Relaxed surfaces of Al2MgSiN4 (Pmn21)

Miller indices refer to the conventional cell with roughly a = 6.3 Å, b = 5.3 Å, c = 5.0 Å. A slab's termination, or an adsorbate's site, needn't be the most stable one. Unless it was free, the lattice is the bulk crystal's, which may come from another functional.

A (010) slab with CO added as an adsorbate (16 Al, 1 C, 8 Mg, 32 N, 1 O and 8 Si atoms), relaxed in r2SCAN+rVV10 with the first 32 atoms held:
66
Lattice="4.9755 6.3182 0 -4.9755 6.3182 0 0 0 23.4508" pbc="T T F"
N -2.04 6.318 5.944
N 2.936 6.318 5.944
Mg -0.019 6.318 5.953
Mg 4.956 6.318 5.953
N -1.741 3.159 6.272
N -1.741 9.477 6.272
Si -0.118 3.159 6.5
Si -0.118 9.477 6.5
Al -2.447 4.809 6.842
Al 2.529 4.809 6.842
Al -2.447 7.827 6.842
Al 2.529 7.827 6.842
N 0.631 1.726 6.932
N 0.631 4.592 6.932
N 0.631 8.044 6.932
N 0.631 10.91 6.932
N -1.878 4.912 8.704
N 3.097 4.912 8.704
N -1.878 7.724 8.704
N 3.097 7.724 8.704
Al -0.006 1.556 8.754
Al -0.006 4.762 8.754
Al -0.006 7.874 8.754
Al -0.006 11.081 8.754
N -4.235 6.318 9.424
N 0.74 6.318 9.424
Si -2.486 6.318 9.52
Si 2.49 6.318 9.52
Mg -2.437 3.159 9.576
Mg -2.437 9.477 9.576
N 0.426 3.159 9.702
N 0.426 9.477 9.702
N -2.069 6.319 11.248
N 2.917 6.324 11.243
Si 0 3.155 11.446
Mg -4.918 6.332 11.382
Mg 0.047 6.318 11.369
Si -0.004 9.475 11.421
N -1.743 3.161 11.503
N -1.754 9.477 11.537
Al -2.485 4.701 12.194
Al 2.483 4.729 12.196
Al -2.51 7.917 12.21
Al 2.493 7.937 12.195
N 0.617 8.074 12.229
N 0.615 10.878 12.228
N 0.594 1.766 12.31
N 0.61 4.565 12.272
N -1.839 4.817 14.007
N 3.124 4.948 13.988
N -1.837 7.697 13.99
N 3.093 7.821 14.014
Al 0.057 4.748 14.11
Al 0.038 7.954 14.057
Al 0.029 11.01 14.051
Al 0.038 1.576 14.219
Si -2.561 6.263 14.437
Si 2.383 6.374 14.446
N -4.178 6.264 14.656
N 0.761 6.36 14.691
N 0.694 3.244 15.038
Mg -2.118 9.478 15.026
N 0.228 9.485 15.004
Mg 2.299 9.505 15.234
C -0.241 2.694 15.928
O -1.118 3.475 16.44

A (010) slab with CO added as an adsorbate (16 Al, 1 C, 8 Mg, 32 N, 1 O and 8 Si atoms), relaxed in r2SCAN+rVV10 with the first 32 atoms held:
66
Lattice="4.9755 6.3182 0 -4.9755 6.3182 0 0 0 23.4508" pbc="T T F"
N -2.04 6.318 5.944
N 2.936 6.318 5.944
Mg -0.019 6.318 5.953
Mg 4.956 6.318 5.953
N -1.741 3.159 6.272
N -1.741 9.477 6.272
Si -0.118 3.159 6.5
Si -0.118 9.477 6.5
Al -2.447 4.809 6.842
Al 2.529 4.809 6.842
Al -2.447 7.827 6.842
Al 2.529 7.827 6.842
N 0.631 1.726 6.932
N 0.631 4.592 6.932
N 0.631 8.044 6.932
N 0.631 10.91 6.932
N -1.878 4.912 8.704
N 3.097 4.912 8.704
N -1.878 7.724 8.704
N 3.097 7.724 8.704
Al -0.006 1.556 8.754
Al -0.006 4.762 8.754
Al -0.006 7.874 8.754
Al -0.006 11.081 8.754
N -4.235 6.318 9.424
N 0.74 6.318 9.424
Si -2.486 6.318 9.52
Si 2.49 6.318 9.52
Mg -2.437 3.159 9.576
Mg -2.437 9.477 9.576
N 0.426 3.159 9.702
N 0.426 9.477 9.702
N -2.065 6.315 11.255
N 2.91 6.321 11.255
Si -0.006 3.159 11.415
Mg -4.925 6.308 11.364
Mg 0.051 6.328 11.364
Si -0.003 9.477 11.432
N -1.75 3.159 11.528
N -1.751 9.477 11.526
N 0.612 1.753 12.224
N 0.612 4.565 12.224
Al -2.505 4.707 12.217
Al 2.494 4.712 12.217
Al -2.482 7.924 12.217
Al 2.47 7.93 12.216
N 0.601 8.074 12.251
N 0.602 10.881 12.251
Al 0.01 1.586 14.009
Al 0.01 4.732 14.01
N -1.869 4.872 14.038
N 3.124 4.881 14.04
N -1.851 7.755 14.04
N 3.106 7.764 14.037
Al 0.048 7.977 14.119
Al 0.048 10.977 14.119
Si -2.598 6.321 14.463
Si 2.378 6.315 14.463
N -4.228 6.325 14.66
N 0.747 6.311 14.66
N 0.55 3.159 14.826
N 0.413 9.477 15.046
Mg -2.349 9.478 15.202
Mg 2.478 9.477 15.272
C 0.348 3.157 16.222
O -0.869 3.158 16.587

A (010) slab with CO added as an adsorbate (16 Al, 1 C, 8 Mg, 32 N, 1 O and 8 Si atoms), relaxed in r2SCAN+rVV10 with the first 32 atoms held:
66
Lattice="4.9755 6.3182 0 -4.9755 6.3182 0 0 0 23.4508" pbc="T T F"
N -2.04 6.318 5.944
N 2.936 6.318 5.944
Mg -0.019 6.318 5.953
Mg 4.956 6.318 5.953
N -1.741 3.159 6.272
N -1.741 9.477 6.272
Si -0.118 3.159 6.5
Si -0.118 9.477 6.5
Al -2.447 4.809 6.842
Al 2.529 4.809 6.842
Al -2.447 7.827 6.842
Al 2.529 7.827 6.842
N 0.631 1.726 6.932
N 0.631 4.592 6.932
N 0.631 8.044 6.932
N 0.631 10.91 6.932
N -1.878 4.912 8.704
N 3.097 4.912 8.704
N -1.878 7.724 8.704
N 3.097 7.724 8.704
Al -0.006 1.556 8.754
Al -0.006 4.762 8.754
Al -0.006 7.874 8.754
Al -0.006 11.081 8.754
N -4.235 6.318 9.424
N 0.74 6.318 9.424
Si -2.486 6.318 9.52
Si 2.49 6.318 9.52
Mg -2.437 3.159 9.576
Mg -2.437 9.477 9.576
N 0.426 3.159 9.702
N 0.426 9.477 9.702
N -2.065 6.315 11.252
N 2.911 6.322 11.252
Si -0.004 3.159 11.421
Mg -4.924 6.315 11.371
Mg 0.052 6.321 11.371
Si -0.002 9.477 11.43
N -1.747 3.159 11.522
N -1.75 9.477 11.526
N 0.613 1.76 12.246
N 0.613 4.558 12.246
Al -2.5 4.705 12.212
Al 2.492 4.716 12.208
Al -2.484 7.92 12.208
Al 2.475 7.931 12.212
N 0.604 8.073 12.247
N 0.605 10.881 12.247
N -1.867 4.867 14.025
N 3.119 4.891 14.024
N -1.857 7.745 14.024
N 3.108 7.769 14.025
Al 0.019 1.608 14.051
Al 0.019 4.71 14.051
Al 0.045 7.969 14.108
Al 0.045 10.985 14.108
Si -2.599 6.309 14.456
Si 2.376 6.327 14.456
N -4.228 6.322 14.664
N 0.748 6.314 14.664
N 0.5 3.159 14.977
N 0.368 9.477 15.039
Mg -2.303 9.478 15.127
Mg 2.459 9.475 15.287
C -0.349 3.16 16.206
O 0.253 3.166 17.262

A (010) slab (16 Al, 8 Mg, 32 N and 8 Si atoms), relaxed in HSE06+D4 with the first 32 atoms held:
64
Lattice="4.9755 6.3182 0 -4.9755 6.3182 0 0 0 23.4508" pbc="T T F"
N -2.04 6.318 5.944
N 2.936 6.318 5.944
Mg -0.019 6.318 5.953
Mg 4.956 6.318 5.953
N -1.741 3.159 6.272
N -1.741 9.477 6.272
Si -0.118 3.159 6.5
Si -0.118 9.477 6.5
Al -2.447 4.809 6.842
Al 2.529 4.809 6.842
Al -2.447 7.827 6.842
Al 2.529 7.827 6.842
N 0.631 1.726 6.932
N 0.631 4.592 6.932
N 0.631 8.044 6.932
N 0.631 10.91 6.932
N -1.878 4.912 8.704
N 3.097 4.912 8.704
N -1.878 7.724 8.704
N 3.097 7.724 8.704
Al -0.006 1.556 8.754
Al -0.006 4.762 8.754
Al -0.006 7.874 8.754
Al -0.006 11.081 8.754
N -4.235 6.318 9.424
N 0.74 6.318 9.424
Si -2.486 6.318 9.52
Si 2.49 6.318 9.52
Mg -2.437 3.159 9.576
Mg -2.437 9.477 9.576
N 0.426 3.159 9.702
N 0.426 9.477 9.702
N -2.06 6.318 11.239
N 2.916 6.318 11.239
Si 0.001 3.159 11.415
Mg -4.93 6.318 11.363
Mg 0.045 6.318 11.363
Si 0.001 9.477 11.415
N -1.746 3.159 11.512
N -1.746 9.477 11.512
N 0.61 1.752 12.216
N 0.61 4.566 12.216
Al -2.496 4.713 12.169
Al 2.479 4.713 12.169
Al -2.496 7.923 12.169
Al 2.479 7.923 12.169
N 0.61 8.07 12.216
N 0.61 10.885 12.216
N -1.858 4.888 13.984
N 3.118 4.888 13.984
N -1.858 7.749 13.984
N 3.118 7.749 13.984
Al 0.039 1.65 14.066
Al 0.039 4.668 14.066
Al 0.039 7.968 14.066
Al 0.039 10.987 14.066
Si -2.61 6.318 14.397
Si 2.366 6.318 14.397
N -4.228 6.318 14.628
N 0.747 6.318 14.628
Mg 2.456 3.159 14.929
Mg 2.456 9.477 14.929
N 0.447 3.159 14.956
N 0.447 9.477 14.956

A (010) slab with CO added as an adsorbate (16 Al, 1 C, 8 Mg, 32 N, 1 O and 8 Si atoms), relaxed in HSE06+D4 with the first 32 atoms held:
66
Lattice="4.9755 6.3182 0 -4.9755 6.3182 0 0 0 23.4508" pbc="T T F"
N -2.04 6.318 5.944
N 2.936 6.318 5.944
Mg -0.019 6.318 5.953
Mg 4.956 6.318 5.953
N -1.741 3.159 6.272
N -1.741 9.477 6.272
Si -0.118 3.159 6.5
Si -0.118 9.477 6.5
Al -2.447 4.809 6.842
Al 2.529 4.809 6.842
Al -2.447 7.827 6.842
Al 2.529 7.827 6.842
N 0.631 1.726 6.932
N 0.631 4.592 6.932
N 0.631 8.044 6.932
N 0.631 10.91 6.932
N -1.878 4.912 8.704
N 3.097 4.912 8.704
N -1.878 7.724 8.704
N 3.097 7.724 8.704
Al -0.006 1.556 8.754
Al -0.006 4.762 8.754
Al -0.006 7.874 8.754
Al -0.006 11.081 8.754
N -4.235 6.318 9.424
N 0.74 6.318 9.424
Si -2.486 6.318 9.52
Si 2.49 6.318 9.52
Mg -2.437 3.159 9.576
Mg -2.437 9.477 9.576
N 0.426 3.159 9.702
N 0.426 9.477 9.702
N -2.064 6.316 11.245
N 2.912 6.321 11.245
Si -0.007 3.159 11.399
Mg -4.931 6.308 11.352
Mg 0.045 6.328 11.352
Si -0.004 9.477 11.416
N -1.748 3.159 11.513
N -1.749 9.477 11.511
N 0.613 1.752 12.193
N 0.613 4.565 12.193
Al -2.507 4.704 12.189
Al 2.492 4.709 12.19
Al -2.484 7.927 12.19
Al 2.468 7.932 12.189
N 0.602 8.073 12.219
N 0.602 10.882 12.219
Al 0.008 1.582 13.967
Al 0.008 4.736 13.968
N -1.868 4.879 13.999
N 3.124 4.879 14.008
N -1.852 7.758 14.009
N 3.108 7.758 13.999
Al 0.05 7.979 14.077
Al 0.05 10.975 14.077
Si -2.6 6.323 14.41
Si 2.375 6.314 14.41
N -4.226 6.324 14.607
N 0.75 6.312 14.607
N 0.539 3.159 14.777
N 0.428 9.477 14.992
Mg -2.374 9.478 15.136
Mg 2.485 9.478 15.211
C 0.342 3.159 16.168
O -0.869 3.159 16.529

A (010) slab with CO added as an adsorbate (16 Al, 1 C, 8 Mg, 32 N, 1 O and 8 Si atoms), relaxed in HSE06+D4 with the first 32 atoms held:
66
Lattice="4.9755 6.3182 0 -4.9755 6.3182 0 0 0 23.4508" pbc="T T F"
N -2.04 6.318 5.944
N 2.936 6.318 5.944
Mg -0.019 6.318 5.953
Mg 4.956 6.318 5.953
N -1.741 3.159 6.272
N -1.741 9.477 6.272
Si -0.118 3.159 6.5
Si -0.118 9.477 6.5
Al -2.447 4.809 6.842
Al 2.529 4.809 6.842
Al -2.447 7.827 6.842
Al 2.529 7.827 6.842
N 0.631 1.726 6.932
N 0.631 4.592 6.932
N 0.631 8.044 6.932
N 0.631 10.91 6.932
N -1.878 4.912 8.704
N 3.097 4.912 8.704
N -1.878 7.724 8.704
N 3.097 7.724 8.704
Al -0.006 1.556 8.754
Al -0.006 4.762 8.754
Al -0.006 7.874 8.754
Al -0.006 11.081 8.754
N -4.235 6.318 9.424
N 0.74 6.318 9.424
Si -2.486 6.318 9.52
Si 2.49 6.318 9.52
Mg -2.437 3.159 9.576
Mg -2.437 9.477 9.576
N 0.426 3.159 9.702
N 0.426 9.477 9.702
N -2.063 6.315 11.241
N 2.913 6.321 11.241
Si -0.005 3.159 11.406
Mg -4.929 6.315 11.359
Mg 0.046 6.322 11.359
Si -0.003 9.477 11.415
N -1.745 3.159 11.508
N -1.749 9.477 11.511
N 0.615 1.76 12.214
N 0.614 4.559 12.214
Al -2.504 4.703 12.185
Al 2.49 4.714 12.18
Al -2.485 7.923 12.18
Al 2.472 7.933 12.184
N 0.604 8.072 12.217
N 0.604 10.882 12.216
Al 0.014 1.602 14.005
Al 0.012 4.717 14.006
N -1.867 4.876 13.987
N 3.118 4.887 13.994
N -1.858 7.749 13.994
N 3.109 7.76 13.986
Al 0.047 7.974 14.07
Al 0.048 10.981 14.069
Si -2.603 6.313 14.403
Si 2.373 6.324 14.403
N -4.227 6.322 14.611
N 0.75 6.315 14.612
N 0.484 3.16 14.922
N 0.392 9.478 14.989
Mg -2.344 9.478 15.06
Mg 2.468 9.476 15.229
C -0.354 3.148 16.139
O 0.245 3.132 17.192
